Relaxed structures from a DFT study of P on Ir's site at the 1/2⟨110⟩ 60° dislocation in Ir (Fm-3m)

They can include metastable forms and reference structures, such as a clean host or a free molecule. Learned potentials proposed many of the starting structures, and made any amorphous part.

The host after the guest has left (Ir630), relaxed in PBEsol with the first 420 atoms held:
630
Lattice="41.2196 0 -0.6772 1.2199 26.5685 0.7014 0 0 8.1259" pbc="T T T"
Ir 24.336 1.26 -0.314
Ir 26.027 3.374 -0.24
Ir 32.51 5.323 -0.163
Ir 27.737 5.492 -0.171
Ir 22.82 5.698 -0.175
Ir 37.247 5.254 -0.142
Ir 34.148 7.5 -0.118
Ir 38.822 7.468 -0.115
Ir 29.502 7.641 -0.119
Ir 24.94 7.872 -0.109
Ir 20.484 8.04 -0.073
Ir 35.735 9.694 -0.085
Ir 40.367 9.702 -0.11
Ir 31.114 9.81 -0.072
Ir 26.536 10.019 -0.053
Ir 16.011 7.983 0.024
Ir 21.998 10.23 -0.01
Ir 28.119 12.183 -0.007
Ir 23.564 12.403 0.025
Ir 17.475 10.246 0.074
Ir 19.005 12.484 0.07
Ir 25.146 14.57 0.064
Ir 15.953 14.682 0.139
Ir 20.551 14.695 0.09
Ir 22.118 16.889 0.12
Ir 12.946 10.178 0.213
Ir 14.444 12.432 0.158
Ir 11.351 14.57 0.23
Ir 23.715 19.074 0.159
Ir 11.497 7.925 0.259
Ir 9.859 12.287 0.304
Ir 23.893 25.694 0.313
Ir 8.376 9.992 0.387
Ir 5.27 12.09 0.448
Ir 6.76 14.384 0.36
Ir 2.274 7.549 0.544
Ir 6.922 7.704 0.468
Ir 3.773 9.811 0.503
Ir 2.463 0.949 0.604
Ir 3.997 3.19 0.607
Ir 0.762 5.301 0.563
Ir 5.506 5.436 0.586
Ir 0.671 11.952 0.553
Ir 7.292 1.122 0.678
Ir 8.803 3.365 0.669
Ir 10.305 5.602 0.677
Ir 12.145 1.304 0.775
Ir 17.028 1.386 0.948
Ir 13.699 3.519 0.879
Ir 21.9 1.357 1.022
Ir 18.641 3.585 1.041
Ir 23.597 3.489 1.104
Ir 15.245 5.711 1.092
Ir 39.614 5.263 1.228
Ir 30.131 5.398 1.186
Ir 25.317 5.599 1.183
Ir 20.22 5.746 1.175
Ir 36.484 7.469 1.239
Ir 41.159 7.496 1.235
Ir 31.819 7.558 1.235
Ir 27.206 7.746 1.238
Ir 18.258 8.008 1.315
Ir 22.705 7.995 1.259
Ir 33.421 9.737 1.276
Ir 38.051 9.682 1.26
Ir 28.818 9.905 1.289
Ir 24.265 10.141 1.319
Ir 19.733 10.259 1.379
Ir 25.842 12.299 1.363
Ir 21.284 12.469 1.398
Ir 22.851 14.649 1.43
Ir 5.482 23.209 1.39
Ir 6.988 25.452 1.382
Ir 13.752 7.978 1.495
Ir 15.216 10.219 1.49
Ir 16.726 12.467 1.462
Ir 13.652 14.636 1.533
Ir 18.251 14.704 1.465
Ir 24.428 16.827 1.468
Ir 15.171 16.891 1.512
Ir 19.802 16.921 1.481
Ir 12.038 19.034 1.535
Ir 16.707 19.131 1.51
Ir 21.382 19.122 1.511
Ir 8.789 21.141 1.481
Ir 13.537 21.285 1.504
Ir 18.272 21.353 1.531
Ir 10.291 23.387 1.456
Ir 15.081 23.522 1.514
Ir 11.82 25.629 1.454
Ir 12.154 12.372 1.579
Ir 9.054 14.484 1.645
Ir 10.546 16.768 1.584
Ir 7.398 18.868 1.626
Ir 23.007 21.306 1.554
Ir 24.653 23.467 1.613
Ir 19.867 23.557 1.579
Ir 16.652 25.742 1.564
Ir 21.483 25.749 1.647
Ir 9.222 7.81 1.74
Ir 10.664 10.097 1.656
Ir 7.565 12.187 1.735
Ir 5.95 16.577 1.71
Ir 6.079 9.893 1.807
Ir 4.466 14.286 1.794
Ir 1.602 3.119 1.934
Ir 3.131 5.362 1.928
Ir 4.603 7.618 1.871
Ir 1.461 9.747 1.895
Ir 2.972 12.011 1.86
Ir 4.875 1.031 1.997
Ir 6.399 3.274 1.99
Ir 7.892 5.521 1.958
Ir 9.719 1.218 2.072
Ir 11.224 3.461 2.081
Ir 14.583 1.353 2.225
Ir 19.468 1.397 2.347
Ir 16.165 3.555 2.34
Ir 12.782 5.647 2.277
Ir 24.336 1.26 2.395
Ir 21.138 3.581 2.435
Ir 26.027 3.374 2.469
Ir 32.51 5.323 2.546
Ir 27.737 5.492 2.538
Ir 17.706 5.741 2.507
Ir 22.82 5.698 2.534
Ir 37.247 5.254 2.567
Ir 34.148 7.5 2.59
Ir 38.822 7.468 2.594
Ir 29.502 7.641 2.589
Ir 24.94 7.872 2.6
Ir 20.484 8.04 2.636
Ir 35.735 9.694 2.624
Ir 40.367 9.702 2.598
Ir 31.114 9.81 2.636
Ir 16.011 7.983 2.732
Ir 26.536 10.019 2.656
Ir 21.998 10.23 2.698
Ir 28.119 12.183 2.702
Ir 23.564 12.403 2.733
Ir 4.559 25.355 2.693
Ir 17.475 10.246 2.783
Ir 19.005 12.484 2.778
Ir 25.146 14.57 2.772
Ir 15.953 14.682 2.848
Ir 20.551 14.695 2.799
Ir 17.486 16.921 2.847
Ir 22.118 16.889 2.828
Ir 6.395 21.055 2.807
Ir 11.166 21.22 2.848
Ir 7.888 23.301 2.78
Ir 12.688 23.464 2.837
Ir 9.407 25.544 2.772
Ir 12.946 10.178 2.922
Ir 14.444 12.432 2.867
Ir 11.351 14.57 2.938
Ir 12.857 16.839 2.896
Ir 9.711 18.96 2.923
Ir 14.371 19.093 2.871
Ir 19.045 19.142 2.863
Ir 23.715 19.074 2.867
Ir 15.905 21.333 2.87
Ir 20.639 21.343 2.898
Ir 17.475 23.554 2.904
Ir 14.233 25.7 2.857
Ir 11.497 7.925 2.968
Ir 9.859 12.287 3.013
Ir 8.244 16.68 2.993
Ir 22.258 23.529 2.953
Ir 23.893 25.694 3.022
Ir 19.07 25.762 2.969
Ir 8.376 9.992 3.096
Ir 6.76 14.384 3.069
Ir 5.106 18.754 3.079
Ir 6.922 7.704 3.177
Ir 3.773 9.811 3.212
Ir 5.27 12.09 3.156
Ir 2.463 0.949 3.312
Ir 3.997 3.19 3.316
Ir 0.762 5.301 3.272
Ir 5.506 5.436 3.295
Ir 2.274 7.549 3.253
Ir 0.671 11.952 3.262
Ir 7.292 1.122 3.386
Ir 8.803 3.365 3.377
Ir 10.305 5.602 3.386
Ir 12.145 1.304 3.484
Ir 13.699 3.519 3.587
Ir 17.028 1.386 3.657
Ir 21.9 1.357 3.731
Ir 18.641 3.585 3.749
Ir 23.597 3.489 3.813
Ir 15.245 5.711 3.801
Ir 39.614 5.263 3.937
Ir 30.131 5.398 3.894
Ir 25.317 5.599 3.892
Ir 20.22 5.746 3.883
Ir 36.484 7.469 3.947
Ir 41.159 7.496 3.944
Ir 31.819 7.558 3.943
Ir 27.206 7.746 3.947
Ir 18.258 8.008 4.023
Ir 22.705 7.995 3.968
Ir 33.421 9.737 3.985
Ir 38.051 9.682 3.968
Ir 28.818 9.905 3.998
Ir 24.265 10.141 4.028
Ir 19.733 10.259 4.088
Ir 25.842 12.299 4.071
Ir 21.284 12.469 4.106
Ir 22.851 14.649 4.139
Ir 5.482 23.209 4.098
Ir 6.988 25.452 4.091
Ir 13.752 7.978 4.203
Ir 15.216 10.219 4.199
Ir 16.726 12.467 4.17
Ir 13.652 14.636 4.241
Ir 18.251 14.704 4.174
Ir 24.428 16.827 4.177
Ir 15.171 16.891 4.221
Ir 19.802 16.921 4.19
Ir 12.038 19.034 4.244
Ir 16.707 19.132 4.218
Ir 21.382 19.122 4.219
Ir 8.789 21.141 4.19
Ir 13.537 21.285 4.213
Ir 18.272 21.353 4.239
Ir 10.291 23.387 4.164
Ir 15.081 23.522 4.222
Ir 11.82 25.629 4.163
Ir 12.154 12.372 4.288
Ir 10.546 16.768 4.292
Ir 7.398 18.868 4.335
Ir 23.007 21.306 4.263
Ir 24.653 23.467 4.322
Ir 19.867 23.557 4.287
Ir 16.652 25.742 4.273
Ir 9.222 7.81 4.449
Ir 10.664 10.097 4.365
Ir 7.565 12.187 4.444
Ir 9.054 14.484 4.353
Ir 5.95 16.577 4.419
Ir 21.483 25.749 4.355
Ir 6.079 9.893 4.516
Ir 4.466 14.286 4.503
Ir 1.602 3.119 4.642
Ir 3.131 5.362 4.637
Ir 4.603 7.618 4.579
Ir 1.461 9.747 4.604
Ir 2.972 12.011 4.569
Ir 4.875 1.031 4.705
Ir 6.399 3.274 4.699
Ir 7.892 5.521 4.667
Ir 9.719 1.218 4.78
Ir 11.224 3.461 4.79
Ir 14.583 1.353 4.933
Ir 16.165 3.555 5.048
Ir 12.782 5.647 4.985
Ir 24.336 1.26 5.103
Ir 19.468 1.397 5.056
Ir 21.138 3.581 5.144
Ir 26.027 3.374 5.178
Ir 27.737 5.492 5.246
Ir 17.706 5.741 5.216
Ir 22.82 5.698 5.243
Ir 32.51 5.323 5.254
Ir 37.247 5.254 5.275
Ir 34.148 7.5 5.299
Ir 38.822 7.468 5.302
Ir 29.502 7.641 5.298
Ir 24.94 7.872 5.308
Ir 20.484 8.04 5.344
Ir 35.735 9.694 5.333
Ir 40.367 9.702 5.307
Ir 31.114 9.81 5.345
Ir 16.011 7.983 5.441
Ir 26.536 10.019 5.365
Ir 21.998 10.23 5.407
Ir 28.119 12.183 5.411
Ir 23.564 12.403 5.442
Ir 4.559 25.355 5.402
Ir 17.475 10.246 5.492
Ir 19.005 12.484 5.487
Ir 25.146 14.57 5.481
Ir 20.551 14.695 5.508
Ir 22.118 16.889 5.537
Ir 6.395 21.055 5.516
Ir 7.888 23.301 5.489
Ir 12.688 23.464 5.546
Ir 9.407 25.544 5.481
Ir 12.946 10.178 5.63
Ir 14.444 12.432 5.576
Ir 11.351 14.57 5.647
Ir 15.953 14.682 5.556
Ir 12.857 16.839 5.605
Ir 17.486 16.921 5.556
Ir 9.711 18.96 5.631
Ir 14.371 19.093 5.58
Ir 19.045 19.142 5.572
Ir 23.715 19.074 5.576
Ir 11.166 21.22 5.557
Ir 15.905 21.333 5.579
Ir 20.639 21.343 5.607
Ir 17.475 23.554 5.613
Ir 14.233 25.7 5.565
Ir 11.497 7.925 5.676
Ir 9.859 12.287 5.722
Ir 8.244 16.68 5.702
Ir 22.258 23.529 5.662
Ir 23.893 25.694 5.73
Ir 19.07 25.762 5.678
Ir 8.376 9.992 5.804
Ir 6.76 14.384 5.778
Ir 5.106 18.754 5.788
Ir 6.922 7.704 5.885
Ir 3.773 9.811 5.921
Ir 5.27 12.09 5.865
Ir 2.463 0.949 6.021
Ir 3.997 3.19 6.024
Ir 0.762 5.301 5.981
Ir 5.506 5.436 6.003
Ir 2.274 7.549 5.961
Ir 0.671 11.952 5.971
Ir 7.292 1.122 6.095
Ir 8.803 3.365 6.086
Ir 10.305 5.602 6.094
Ir 12.145 1.304 6.192
Ir 13.699 3.519 6.296
Ir 17.028 1.386 6.366
Ir 21.9 1.357 6.439
Ir 23.597 3.489 6.521
Ir 18.641 3.585 6.458
Ir 15.245 5.711 6.509
Ir 39.614 5.263 6.645
Ir 30.131 5.398 6.603
Ir 25.317 5.599 6.6
Ir 20.22 5.746 6.592
Ir 36.484 7.469 6.656
Ir 41.159 7.496 6.652
Ir 31.819 7.558 6.652
Ir 27.206 7.746 6.655
Ir 18.258 8.008 6.732
Ir 22.705 7.995 6.677
Ir 33.421 9.737 6.694
Ir 38.051 9.682 6.677
Ir 28.818 9.905 6.707
Ir 24.265 10.141 6.737
Ir 19.733 10.259 6.796
Ir 25.842 12.299 6.78
Ir 21.284 12.469 6.815
Ir 22.851 14.649 6.848
Ir 5.482 23.209 6.807
Ir 6.988 25.452 6.799
Ir 13.752 7.978 6.912
Ir 15.216 10.219 6.908
Ir 16.726 12.467 6.879
Ir 18.251 14.704 6.882
Ir 24.428 16.827 6.886
Ir 15.171 16.891 6.929
Ir 19.802 16.921 6.899
Ir 16.707 19.132 6.927
Ir 21.382 19.122 6.928
Ir 8.789 21.141 6.899
Ir 13.537 21.285 6.922
Ir 18.272 21.353 6.948
Ir 10.291 23.387 6.873
Ir 15.081 23.522 6.931
Ir 11.82 25.629 6.871
Ir 12.154 12.372 6.997
Ir 13.652 14.636 6.95
Ir 10.546 16.768 7.001
Ir 7.398 18.868 7.043
Ir 12.038 19.034 6.952
Ir 23.007 21.306 6.971
Ir 24.653 23.467 7.03
Ir 19.867 23.557 6.996
Ir 16.652 25.742 6.982
Ir 10.664 10.097 7.074
Ir 9.054 14.484 7.062
Ir 5.95 16.577 7.128
Ir 21.483 25.749 7.064
Ir 9.222 7.81 7.158
Ir 6.079 9.893 7.224
Ir 7.565 12.187 7.153
Ir 4.466 14.286 7.211
Ir 3.131 5.362 7.346
Ir 4.603 7.618 7.288
Ir 1.461 9.747 7.313
Ir 2.972 12.011 7.277
Ir 4.875 1.031 7.414
Ir 1.602 3.119 7.351
Ir 6.399 3.274 7.407
Ir 7.892 5.521 7.376
Ir 9.719 1.218 7.489
Ir 11.224 3.461 7.498
Ir 14.583 1.353 7.642
Ir 12.782 5.647 7.694
Ir 19.468 1.397 7.765
Ir 16.165 3.555 7.757
Ir 21.138 3.581 7.852
Ir 17.706 5.741 7.925
Ir 4.559 25.355 8.11
Ir 6.395 21.055 8.225
Ir 7.888 23.301 8.198
Ir 9.407 25.544 8.19
Ir 12.857 16.839 8.313
Ir 17.486 16.921 8.265
Ir 9.711 18.96 8.34
Ir 14.371 19.093 8.289
Ir 19.045 19.142 8.28
Ir 11.166 21.22 8.266
Ir 15.905 21.333 8.287
Ir 20.639 21.343 8.316
Ir 12.688 23.464 8.254
Ir 17.475 23.554 8.321
Ir 14.233 25.7 8.274
Ir 8.244 16.68 8.411
Ir 22.258 23.529 8.371
Ir 19.07 25.762 8.387
Ir 5.106 18.754 8.497
Ir 34.02 0.874 -0.261
Ir 29.19 1.041 -0.292
Ir 38.849 0.855 -0.19
Ir 35.643 3.057 -0.193
Ir 30.854 3.17 -0.223
Ir 40.429 3.069 -0.131
Ir 37.292 11.902 -0.064
Ir 38.824 14.132 -0.053
Ir 40.34 16.377 -0.074
Ir 41.805 18.626 -0.057
Ir 32.693 11.983 -0.032
Ir 34.265 14.157 0.003
Ir 29.71 14.351 0.036
Ir 35.822 16.354 0.029
Ir 31.288 16.51 0.081
Ir 26.727 16.74 0.108
Ir 32.862 18.65 0.14
Ir 37.309 18.582 0.092
Ir 28.341 18.902 0.157
Ir 35.224 20.876 0.217
Ir 30.178 21.048 0.21
Ir 25.382 21.24 0.206
Ir 40.24 20.882 0.271
Ir 36.834 23.018 0.339
Ir 31.899 23.159 0.285
Ir 27.056 23.379 0.269
Ir 28.732 25.497 0.338
Ir 3.664 16.477 0.445
Ir 38.464 25.214 0.427
Ir 33.595 25.282 0.365
Ir 2.172 14.211 0.516
Ir 41.781 23.073 0.466
Ir 36.432 0.846 1.12
Ir 31.609 0.943 1.075
Ir 26.766 1.15 1.052
Ir 33.251 3.097 1.144
Ir 28.447 3.265 1.122
Ir 38.034 3.048 1.187
Ir 34.88 5.274 1.2
Ir 34.992 11.925 1.309
Ir 39.59 11.914 1.266
Ir 30.401 12.073 1.334
Ir 36.545 14.124 1.334
Ir 41.104 14.159 1.255
Ir 38.082 16.354 1.338
Ir 3.973 20.985 1.345
Ir 2.132 25.278 1.272
Ir 31.986 14.239 1.375
Ir 27.431 14.466 1.405
Ir 33.556 16.404 1.414
Ir 39.547 18.619 1.397
Ir 29.014 16.632 1.451
Ir 35.086 18.577 1.476
Ir 30.619 18.785 1.506
Ir 26.036 19 1.514
Ir 32.639 20.939 1.566
Ir 37.77 20.86 1.585
Ir 27.77 21.152 1.564
Ir 29.471 23.274 1.631
Ir 39.317 23.041 1.74
Ir 34.342 23.052 1.658
Ir 36.028 25.219 1.745
Ir 31.16 25.386 1.703
Ir 26.309 25.604 1.682
Ir 40.908 25.241 1.846
Ir 0.049 0.886 1.905
Ir 1.385 16.41 1.887
Ir 2.839 18.653 1.851
Ir 34.02 0.874 2.448
Ir 29.19 1.041 2.417
Ir 1.478 20.936 2.423
Ir 38.849 0.855 2.518
Ir 35.643 3.056 2.516
Ir 30.854 3.17 2.485
Ir 40.429 3.069 2.578
Ir 37.292 11.902 2.645
Ir 40.34 16.377 2.634
Ir 32.693 11.983 2.676
Ir 38.824 14.132 2.656
Ir 34.265 14.157 2.712
Ir 29.71 14.351 2.745
Ir 35.822 16.354 2.737
Ir 41.804 18.626 2.652
Ir 3.046 23.115 2.667
Ir 31.288 16.51 2.79
Ir 26.727 16.74 2.816
Ir 32.862 18.65 2.849
Ir 37.308 18.582 2.801
Ir 28.341 18.902 2.866
Ir 35.222 20.876 2.927
Ir 30.178 21.048 2.919
Ir 25.382 21.24 2.915
Ir 40.24 20.882 2.98
Ir 36.833 23.017 3.048
Ir 31.899 23.159 2.994
Ir 27.056 23.379 2.977
Ir 28.732 25.497 3.047
Ir 38.464 25.214 3.136
Ir 33.595 25.282 3.073
Ir 2.172 14.211 3.225
Ir 3.664 16.476 3.154
Ir 41.781 23.073 3.175
Ir 36.432 0.846 3.829
Ir 31.609 0.943 3.784
Ir 26.766 1.15 3.761
Ir 28.447 3.265 3.831
Ir 38.034 3.048 3.896
Ir 33.252 3.097 3.852
Ir 34.88 5.274 3.908
Ir 34.992 11.925 4.017
Ir 39.59 11.913 3.974
Ir 30.401 12.073 4.043
Ir 36.545 14.124 4.043
Ir 41.104 14.159 3.963
Ir 38.082 16.354 4.047
Ir 2.132 25.278 3.981
Ir 31.986 14.239 4.084
Ir 27.431 14.466 4.114
Ir 33.556 16.403 4.122
Ir 39.548 18.619 4.106
Ir 3.973 20.985 4.053
Ir 29.014 16.632 4.16
Ir 35.086 18.575 4.184
Ir 30.618 18.784 4.215
Ir 26.036 19 4.222
Ir 32.641 20.94 4.275
Ir 37.771 20.86 4.294
Ir 27.771 21.152 4.273
Ir 29.472 23.274 4.339
Ir 39.318 23.041 4.449
Ir 34.343 23.053 4.366
Ir 31.16 25.386 4.412
Ir 26.309 25.604 4.391
Ir 36.028 25.219 4.453
Ir 0.049 0.886 4.614
Ir 1.385 16.41 4.595
Ir 2.839 18.653 4.56
Ir 40.908 25.241 4.554
Ir 29.19 1.041 5.125
Ir 1.48 20.936 5.132
Ir 34.02 0.874 5.156
Ir 38.849 0.855 5.227
Ir 35.643 3.057 5.224
Ir 30.854 3.17 5.194
Ir 40.429 3.069 5.286
Ir 40.34 16.377 5.343
Ir 37.292 11.902 5.354
Ir 32.693 11.983 5.385
Ir 38.824 14.132 5.364
Ir 34.265 14.157 5.42
Ir 35.822 16.354 5.446
Ir 41.804 18.626 5.361
Ir 3.047 23.115 5.375
Ir 29.71 14.351 5.454
Ir 31.288 16.51 5.499
Ir 26.727 16.74 5.525
Ir 37.308 18.583 5.51
Ir 32.862 18.65 5.557
Ir 28.34 18.902 5.575
Ir 35.219 20.876 5.635
Ir 30.178 21.048 5.628
Ir 25.382 21.24 5.624
Ir 40.239 20.882 5.688
Ir 31.898 23.159 5.702
Ir 27.056 23.379 5.686
Ir 36.832 23.017 5.756
Ir 38.463 25.214 5.845
Ir 33.595 25.281 5.782
Ir 28.732 25.497 5.755
Ir 2.172 14.211 5.934
Ir 3.664 16.477 5.862
Ir 41.78 23.073 5.883
Ir 36.432 0.846 6.538
Ir 31.609 0.943 6.492
Ir 26.766 1.15 6.469
Ir 28.447 3.265 6.539
Ir 38.034 3.048 6.605
Ir 33.251 3.097 6.561
Ir 34.88 5.274 6.617
Ir 34.992 11.925 6.726
Ir 39.59 11.913 6.683
Ir 41.104 14.16 6.672
Ir 2.132 25.278 6.69
Ir 30.401 12.073 6.751
Ir 36.545 14.124 6.752
Ir 31.986 14.239 6.792
Ir 27.431 14.466 6.823
Ir 33.556 16.403 6.831
Ir 38.082 16.354 6.755
Ir 39.548 18.619 6.814
Ir 3.972 20.985 6.762
Ir 29.014 16.632 6.869
Ir 35.086 18.575 6.894
Ir 30.618 18.784 6.923
Ir 26.036 19 6.931
Ir 32.64 20.94 6.984
Ir 37.771 20.86 7.003
Ir 27.771 21.152 6.981
Ir 29.472 23.274 7.048
Ir 34.342 23.053 7.075
Ir 31.16 25.386 7.12
Ir 26.309 25.604 7.099
Ir 39.318 23.041 7.157
Ir 36.028 25.219 7.162
Ir 0.049 0.887 7.322
Ir 1.385 16.41 7.304
Ir 2.839 18.653 7.268
Ir 40.909 25.241 7.263
Ir 1.479 20.936 7.841
Ir 3.047 23.115 8.084

The defect in the perfect supercell (Ir242P), relaxed in PBEsol with the first 39 atoms held:
243
Lattice="21.1117 0 1.3543 11.7287 19.9043 1.3543 0 0 8.1259" pbc="T T T"
Ir 7.037 6.635 1.354
Ir 8.601 8.846 1.354
Ir 7.819 4.423 2.709
Ir 9.383 6.635 2.709
Ir 6.255 8.846 2.709
Ir 10.947 8.846 2.709
Ir 17.202 11.058 2.709
Ir 21.894 11.058 2.709
Ir 18.766 13.27 2.709
Ir 20.33 15.481 2.709
Ir 7.037 6.635 4.063
Ir 8.601 8.846 4.063
Ir 19.548 11.058 4.063
Ir 24.239 11.058 4.063
Ir 21.112 13.27 4.063
Ir 7.819 4.423 5.417
Ir 9.383 6.635 5.417
Ir 6.255 8.846 5.417
Ir 10.947 8.846 5.417
Ir 17.202 11.058 5.417
Ir 21.894 11.058 5.417
Ir 18.766 13.27 5.417
Ir 20.33 15.481 5.417
Ir 7.037 6.635 6.772
Ir 8.601 8.846 6.772
Ir 19.548 11.058 6.772
Ir 24.239 11.058 6.772
Ir 21.112 13.27 6.772
Ir 7.819 4.423 8.126
Ir 9.383 6.635 8.126
Ir 6.255 8.846 8.126
Ir 10.947 8.846 8.126
Ir 17.202 11.058 8.126
Ir 21.894 11.058 8.126
Ir 18.766 13.27 8.126
Ir 20.33 15.481 8.126
Ir 19.548 11.058 9.48
Ir 24.239 11.058 9.48
Ir 21.112 13.27 9.48
Ir 17.986 2.205 1.335
Ir 2.355 0 1.357
Ir 7.036 0 1.354
Ir 11.725 -0.001 1.355
Ir 3.91 2.214 1.353
Ir 8.601 2.211 1.354
Ir 13.295 2.21 1.352
Ir 5.474 4.424 1.354
Ir 10.165 4.423 1.355
Ir 14.858 4.422 1.352
Ir 11.729 6.634 1.355
Ir 16.419 6.637 1.354
Ir 13.293 8.845 1.352
Ir 10.165 11.057 1.355
Ir 14.856 11.059 1.353
Ir 11.729 13.267 1.355
Ir 13.291 15.482 1.352
Ir 4.678 0 2.713
Ir 9.383 -0.001 2.71
Ir 14.069 0 2.711
Ir 18.768 0.002 2.739
Ir 1.561 2.208 2.708
Ir 6.256 2.212 2.707
Ir 10.945 2.212 2.708
Ir 15.64 2.208 2.706
Ir 20.329 2.212 2.704
Ir 3.126 4.422 2.709
Ir 12.511 4.423 2.707
Ir 17.198 4.431 2.712
Ir 21.892 4.421 2.707
Ir 4.691 6.634 2.708
Ir 14.074 6.636 2.709
Ir 18.767 6.636 2.708
Ir 23.457 6.634 2.709
Ir 15.638 8.845 2.709
Ir 20.33 8.847 2.709
Ir 25.021 8.847 2.708
Ir 7.818 11.057 2.709
Ir 12.51 11.059 2.71
Ir 26.584 11.058 2.708
Ir 9.381 13.267 2.708
Ir 14.075 13.268 2.709
Ir 23.458 13.269 2.708
Ir 28.15 13.268 2.71
Ir 10.949 15.475 2.712
Ir 15.639 15.482 2.708
Ir 25.02 15.482 2.709
Ir 29.715 15.48 2.709
Ir 12.507 17.694 2.706
Ir 17.204 17.693 2.709
Ir 21.894 17.692 2.71
Ir 26.584 17.695 2.708
Ir 31.27 17.698 2.688
Ir 28.156 19.901 2.685
Ir 2.35 -0.001 4.063
Ir 7.035 0.001 4.06
Ir 11.744 0 4.065
Ir 16.423 0.003 4.067
Ir 3.911 2.213 4.063
Ir 8.601 2.212 4.063
Ir 13.291 2.216 4.059
Ir 17.98 2.209 4.069
Ir 5.473 4.423 4.062
Ir 10.165 4.424 4.063
Ir 14.852 4.422 4.06
Ir 19.546 4.419 4.062
Ir 11.728 6.636 4.063
Ir 16.425 6.621 4.067
Ir 21.111 6.633 4.063
Ir 13.292 8.848 4.063
Ir 17.983 8.847 4.062
Ir 22.676 8.847 4.063
Ir 10.165 11.057 4.063
Ir 14.857 11.057 4.063
Ir 11.724 13.283 4.067
Ir 16.421 13.269 4.063
Ir 25.803 13.27 4.064
Ir 13.297 15.481 4.06
Ir 17.984 15.48 4.063
Ir 22.675 15.481 4.063
Ir 27.369 15.483 4.061
Ir 14.857 17.688 4.06
Ir 19.548 17.692 4.063
Ir 24.239 17.691 4.063
Ir 28.931 17.693 4.059
Ir 11.727 19.901 4.07
Ir 4.694 0.001 5.421
Ir 9.386 0 5.414
Ir 14.07 0 5.417
Ir 1.563 2.21 5.418
Ir 6.256 2.212 5.416
Ir 10.946 2.212 5.417
Ir 15.636 2.213 5.408
Ir 20.319 2.197 5.421
Ir 3.129 4.422 5.416
Ir 12.51 4.423 5.418
Ir 17.201 4.426 5.418
Ir 21.892 4.42 5.419
Ir 4.691 6.635 5.417
Ir 14.073 6.635 5.417
Ir 18.767 6.637 5.419
Ir 23.457 6.634 5.416
Ir 15.639 8.843 5.413
Ir 20.33 8.847 5.417
Ir 25.02 8.845 5.417
Ir 7.819 11.057 5.417
Ir 12.509 11.061 5.414
Ir 26.584 11.057 5.417
Ir 9.383 13.268 5.418
Ir 14.076 13.269 5.417
Ir 23.458 13.27 5.417
Ir 28.149 13.271 5.418
Ir 10.949 15.478 5.418
Ir 15.639 15.48 5.418
Ir 25.023 15.482 5.418
Ir 29.715 15.484 5.417
Ir 12.513 17.692 5.409
Ir 17.204 17.691 5.418
Ir 21.893 17.693 5.418
Ir 26.588 17.695 5.418
Ir 31.279 17.695 5.422
Ir 18.762 -0.001 5.487
Ir 2.347 0.001 6.775
Ir 7.037 0 6.772
Ir 11.727 -0.001 6.775
Ir 16.411 0.004 6.756
Ir 3.908 2.212 6.771
Ir 8.601 2.211 6.771
Ir 13.293 2.21 6.769
Ir 17.977 2.216 6.757
Ir 5.473 4.424 6.771
Ir 10.164 4.423 6.771
Ir 14.857 4.423 6.771
Ir 19.547 4.422 6.773
Ir 11.729 6.634 6.771
Ir 16.419 6.637 6.775
Ir 21.11 6.635 6.771
Ir 13.293 8.846 6.772
Ir 17.984 8.848 6.772
Ir 22.676 8.846 6.772
Ir 10.164 11.057 6.772
Ir 14.856 11.058 6.772
Ir 11.73 13.267 6.775
Ir 16.42 13.27 6.771
Ir 25.803 13.269 6.771
Ir 13.292 15.481 6.77
Ir 17.984 15.482 6.771
Ir 22.676 15.48 6.772
Ir 27.369 15.483 6.773
Ir 14.855 17.693 6.771
Ir 19.548 17.693 6.772
Ir 24.238 17.691 6.772
Ir 28.941 17.707 6.779
Ir 11.738 19.898 6.757
Ir 4.694 0 8.127
Ir 9.384 0 8.125
Ir 14.073 -0.001 8.13
Ir 1.564 2.21 8.125
Ir 6.256 2.212 8.126
Ir 10.948 2.212 8.126
Ir 15.645 2.207 8.116
Ir 20.32 2.198 8.114
Ir 3.128 4.423 8.127
Ir 12.511 4.423 8.125
Ir 17.203 4.423 8.131
Ir 21.893 4.422 8.126
Ir 4.691 6.636 8.125
Ir 14.074 6.634 8.126
Ir 18.766 6.634 8.126
Ir 23.451 6.625 8.125
Ir 15.639 8.847 8.126
Ir 20.33 8.847 8.126
Ir 25.019 8.844 8.126
Ir 7.818 11.057 8.127
Ir 12.51 11.057 8.126
Ir 26.586 11.059 8.127
Ir 9.383 13.27 8.126
Ir 14.075 13.27 8.127
Ir 23.458 13.268 8.127
Ir 28.15 13.268 8.125
Ir 10.945 15.481 8.13
Ir 15.638 15.481 8.126
Ir 25.02 15.481 8.124
Ir 29.714 15.481 8.127
Ir 12.504 17.696 8.117
Ir 17.201 17.692 8.126
Ir 21.892 17.692 8.127
Ir 26.585 17.693 8.127
Ir 31.284 17.69 8.112
P 18.783 0.007 8.494
Ir 21.107 0.002 9.461
Ir 19.545 4.424 9.48
Ir 21.11 6.636 9.481
Ir 17.984 8.847 9.481
Ir 22.674 8.844 9.48
Ir 16.42 13.27 9.481
Ir 25.809 13.279 9.48
Ir 17.985 15.482 9.481
Ir 22.675 15.48 9.48
Ir 27.368 15.482 9.481
Ir 14.854 17.694 9.479
Ir 19.548 17.693 9.481
Ir 24.241 17.692 9.48
Ir 28.937 17.703 9.471
